Relaxed structures: F-43m CdSe(110) on I-42d AgAlTe2(101)

3 cells of CdSe(110) on 2 of AgAlTe2(101), with [001] along [010]; the film is strained by +4.9% and +3.7% in the plane and −3.6% along its normal. The learned potential PET-MAD placed the film on the substrate, for up to three pairs of terminations. DFT then relaxed up to 6 Å on each side of the interface, with the rest of the substrate held and the rest of the film rigid, and the same atoms of each slab alone.

The interface (16 Ag, 16 Al, 33 Cd, 33 Se and 32 Te atoms), relaxed in r2SCAN+rVV10:
130
Lattice="6.3378 0 0 0 13.5972 0 0 0 57.6" pbc="T T F"
Te 4.115 3.923 6.998
Te 0.946 10.721 6.998
Ag 6.101 2.425 7.816
Ag 2.933 9.223 7.816
Ag 5.958 5.281 8.469
Ag 2.79 12.079 8.469
Te 1.749 1.103 8.928
Te 4.918 7.901 8.928
Al 3.259 3.264 9.346
Al 0.09 10.063 9.346
Te 1.759 5.293 10.168
Te 4.928 12.092 10.168
Al 0.016 0.611 10.847
Al 3.185 7.41 10.847
Te 4.763 2.606 11.419
Te 1.594 9.405 11.419
Ag 0 4.735 12.25
Ag 3.169 11.534 12.25
Te 1.456 0.005 12.951
Te 4.625 6.804 12.951
Ag 3.169 2.074 13.652
Ag 0 8.873 13.652
Te 1.584 4.203 14.466
Te 4.753 11.002 14.466
Al 3.169 6.212 15.054
Al 0 13.011 15.054
Te 4.882 1.482 15.755
Te 1.713 8.281 15.755
Al 0 3.551 16.455
Al 3.169 10.35 16.455
Te 4.753 5.56 17.043
Te 1.584 12.359 17.043
Ag 3.169 0.89 17.857
Ag 0 7.689 17.857
Te 1.456 2.959 18.558
Te 4.625 9.758 18.558
Ag 3.169 5.028 19.259
Ag 0 11.827 19.259
Te 4.753 0.359 20.074
Te 1.584 7.157 20.074
Al 0 2.368 20.661
Al 3.169 9.166 20.661
Te 4.882 4.436 21.362
Te 1.713 11.235 21.362
Al 0 6.505 22.063
Al 3.169 13.304 22.063
Te 1.584 1.716 22.65
Te 4.753 8.514 22.65
Ag 3.178 3.85 23.485
Ag 0.062 10.587 23.517
Te 1.486 5.933 24.138
Te 4.599 12.676 24.161
Ag 0.011 1.123 24.846
Ag 3.125 8.066 24.865
Te 4.858 3.299 25.637
Te 1.477 10.107 25.856
Al 3.012 12.216 26.18
Al 0.08 5.339 26.275
Te 4.821 7.328 26.923
Te 1.668 0.684 27.069
Al 3.475 2.575 27.727
Al 6.003 9.482 27.732
Te 1.946 4.746 28.111
Te 4.433 11.517 28.229
Cd 0.399 12.918 29.326
Se 4.855 1.558 29.474
Se 4.992 5.481 29.949
Cd 0.271 3.464 30.036
Se 0.116 9.543 30.074
Cd 0.611 6.989 30.47
Cd 3.982 9.907 31.306
Se 2.05 12.357 31.421
Cd 3.48 0.968 31.744
Se 2.041 3.192 31.969
Se 2.517 7.708 32.076
Cd 3.676 5.287 32.15
Se 5.28 10.159 33.727
Cd 0.592 12.325 33.705
Se 5.266 0.92 33.755
Cd 0.504 7.989 33.858
Cd 0.344 3.176 33.987
Se 5.503 5.572 34.029
Cd 3.666 1.016 35.914
Se 2.173 3.282 35.913
Cd 3.666 5.548 35.914
Se 2.173 7.815 35.913
Cd 3.666 10.081 35.914
Se 2.173 12.347 35.913
Se 5.341 1.016 37.996
Cd 0.497 3.282 37.996
Se 5.341 5.549 37.996
Cd 0.497 7.814 37.996
Se 5.341 10.081 37.996
Cd 0.497 12.347 37.996
Cd 3.666 1.016 40.078
Se 2.173 3.282 40.078
Cd 3.666 5.548 40.078
Se 2.173 7.815 40.078
Cd 3.666 10.081 40.078
Se 2.173 12.347 40.078
Se 5.341 1.016 42.16
Cd 0.497 3.282 42.161
Se 5.341 5.549 42.16
Cd 0.497 7.814 42.161
Se 5.341 10.081 42.16
Cd 0.497 12.347 42.161
Cd 3.666 1.016 44.243
Se 2.173 3.282 44.243
Cd 3.666 5.548 44.243
Se 2.173 7.815 44.243
Cd 3.666 10.081 44.243
Se 2.173 12.347 44.243
Se 5.306 1.025 46.348
Cd 0.462 3.29 46.275
Se 5.306 5.557 46.348
Cd 0.462 7.823 46.275
Se 5.306 10.09 46.348
Cd 0.462 12.355 46.275
Se 2.14 3.3 48.387
Se 2.14 7.833 48.387
Se 2.14 12.365 48.387
Cd 3.621 1.034 48.493
Cd 3.621 5.567 48.493
Cd 3.621 10.099 48.493
Cd 0.012 3.305 49.925
Cd 0.012 7.838 49.925
Cd 0.012 12.37 49.925
Se 5.208 1.038 50.592
Se 5.208 5.57 50.592
Se 5.208 10.103 50.592

The strained slab of F-43m CdSe(110) alone (33 Cd and 33 Se atoms), relaxed in r2SCAN+rVV10:
66
Lattice="6.3378 0 0 0 13.5972 0 0 0 34.56" pbc="T T F"
Se 5.199 1.033 6.766
Se 5.199 5.566 6.768
Se 5.197 10.097 6.768
Cd 0.004 3.3 7.427
Cd 0.004 7.834 7.43
Cd 0.002 12.365 7.426
Cd 3.616 1.026 8.868
Cd 3.617 5.558 8.869
Cd 3.617 10.09 8.872
Se 2.133 3.29 8.971
Se 2.133 7.823 8.97
Se 2.132 12.356 8.97
Se 5.298 1.012 11.009
Se 5.298 5.544 11.009
Se 5.3 10.077 11.011
Cd 0.458 3.278 11.082
Cd 0.459 7.809 11.081
Cd 0.457 12.343 11.083
Cd 3.66 1.002 13.116
Se 2.167 3.268 13.115
Cd 3.66 5.534 13.116
Se 2.167 7.801 13.115
Cd 3.66 10.067 13.116
Se 2.167 12.333 13.115
Se 5.336 1.002 15.197
Cd 0.491 3.268 15.198
Se 5.336 5.535 15.197
Cd 0.491 7.801 15.198
Se 5.336 10.067 15.197
Cd 0.491 12.333 15.198
Cd 3.66 1.002 17.28
Se 2.167 3.268 17.28
Cd 3.66 5.534 17.28
Se 2.167 7.801 17.28
Cd 3.66 10.067 17.28
Se 2.167 12.333 17.28
Se 5.336 1.002 19.362
Cd 0.491 3.268 19.363
Se 5.336 5.535 19.362
Cd 0.491 7.801 19.363
Se 5.336 10.067 19.362
Cd 0.491 12.333 19.363
Cd 3.66 1.002 21.445
Se 2.167 3.268 21.444
Cd 3.66 5.534 21.445
Se 2.167 7.801 21.444
Cd 3.66 10.067 21.445
Se 2.167 12.333 21.444
Cd 0.456 3.276 23.477
Cd 0.456 7.809 23.477
Cd 0.456 12.341 23.477
Se 5.301 1.011 23.55
Se 5.301 5.543 23.55
Se 5.301 10.076 23.55
Se 2.134 3.286 25.588
Se 2.134 7.819 25.588
Se 2.134 12.351 25.588
Cd 3.615 1.02 25.694
Cd 3.615 5.553 25.694
Cd 3.615 10.085 25.694
Cd 0.006 3.291 27.127
Cd 0.006 7.824 27.127
Cd 0.006 12.356 27.127
Se 5.203 1.024 27.794
Se 5.203 5.556 27.794
Se 5.203 10.089 27.794

The interface (16 Ag, 16 Al, 33 Cd, 33 Se and 32 Te atoms), relaxed in r2SCAN+rVV10:
130
Lattice="6.3378 0 0 0 13.5972 0 0 0 57.6" pbc="T T F"
Te 1.656 1.178 6.773
Te 4.825 7.977 6.773
Te 1.634 5.383 7.731
Te 4.803 12.182 7.731
Al 2.753 3.091 8.025
Al 5.922 9.889 8.025
Al 0.004 0.51 8.649
Al 3.173 7.308 8.649
Te 4.884 2.64 9.379
Te 1.715 9.439 9.379
Ag 0.147 4.862 10.027
Ag 3.316 11.66 10.027
Te 4.602 6.777 10.799
Te 1.433 13.576 10.799
Ag 3.149 2.061 11.478
Ag 6.318 8.859 11.478
Te 1.584 4.203 12.321
Te 4.753 11.002 12.321
Al 3.169 6.212 12.908
Al 0 13.011 12.908
Te 4.882 1.482 13.609
Te 1.713 8.281 13.609
Al 0 3.551 14.309
Al 3.169 10.35 14.309
Te 4.753 5.56 14.897
Te 1.584 12.359 14.897
Ag 3.169 0.89 15.711
Ag 0 7.689 15.711
Te 1.456 2.959 16.412
Te 4.625 9.758 16.412
Ag 3.169 5.028 17.113
Ag 0 11.827 17.113
Te 4.753 0.359 17.928
Te 1.584 7.157 17.928
Al 0 2.368 18.515
Al 3.169 9.166 18.515
Te 4.882 4.436 19.216
Te 1.713 11.235 19.216
Al 0 6.505 19.917
Al 3.169 13.304 19.917
Te 1.584 1.716 20.504
Te 4.753 8.514 20.504
Ag 3.169 3.845 21.319
Ag 0 10.643 21.319
Te 1.456 5.913 22.019
Te 4.625 12.712 22.019
Ag 0 1.184 22.72
Ag 3.169 7.982 22.72
Te 4.835 3.358 23.494
Te 1.5 10.074 23.559
Al 3.081 12.112 24.034
Al 0.038 5.356 24.177
Te 1.912 0.731 24.747
Te 4.742 7.318 24.91
Al 6.179 9.423 25.506
Al 3.398 2.774 25.593
Te 4.556 11.409 26.042
Ag 6.091 0.012 26.144
Te 1.788 4.825 26.113
Ag 2.967 7.205 27.189
Te 5.045 2.082 27.532
Ag 2.583 10.708 27.843
Te 0.645 8.877 27.882
Ag 1.047 3.279 28.273
Se 3.408 7.337 29.834
Cd 4.319 0.723 29.93
Cd 4.909 9.597 29.869
Se 3.374 11.866 30.027
Se 2.744 2.928 30.162
Cd 4.301 4.98 30.444
Cd 1.588 7.418 31.812
Se 6.225 0.548 31.886
Cd 1.513 11.932 31.922
Se 0.009 5.16 32.049
Se 0.106 9.642 32.026
Cd 1.259 2.795 32.3
Se 3.14 7.395 34.024
Cd 4.664 9.639 34.042
Cd 4.652 0.517 34.052
Se 3.211 2.833 34.123
Cd 4.619 5.166 34.11
Se 3.151 11.892 34.063
Se 6.333 0.571 36.137
Cd 1.489 2.837 36.138
Se 6.333 5.104 36.137
Cd 1.489 7.369 36.138
Se 6.333 9.636 36.137
Cd 1.489 11.902 36.138
Cd 4.657 0.571 38.22
Se 3.165 2.837 38.219
Cd 4.657 5.103 38.22
Se 3.165 7.37 38.219
Cd 4.657 9.636 38.22
Se 3.165 11.902 38.219
Se 6.333 0.571 40.302
Cd 1.489 2.837 40.302
Se 6.333 5.104 40.302
Cd 1.489 7.369 40.302
Se 6.333 9.636 40.302
Cd 1.489 11.902 40.302
Cd 4.657 0.571 42.385
Se 3.165 2.837 42.384
Cd 4.657 5.103 42.385
Se 3.165 7.37 42.384
Cd 4.657 9.636 42.385
Se 3.165 11.902 42.384
Se 6.333 0.571 44.466
Cd 1.489 2.837 44.467
Se 6.333 5.104 44.466
Cd 1.489 7.369 44.467
Se 6.333 9.636 44.466
Cd 1.489 11.902 44.467
Cd 4.623 0.579 46.498
Cd 4.623 5.111 46.498
Cd 4.623 9.644 46.498
Se 3.13 2.846 46.572
Se 3.13 7.378 46.572
Se 3.13 11.911 46.572
Se 6.301 0.589 48.61
Se 6.301 5.121 48.61
Se 6.301 9.654 48.61
Cd 1.444 2.855 48.716
Cd 1.444 7.388 48.716
Cd 1.444 11.92 48.716
Cd 4.172 0.594 50.149
Cd 4.172 5.126 50.149
Cd 4.172 9.659 50.149
Se 3.031 2.859 50.816
Se 3.031 7.391 50.816
Se 3.031 11.924 50.816
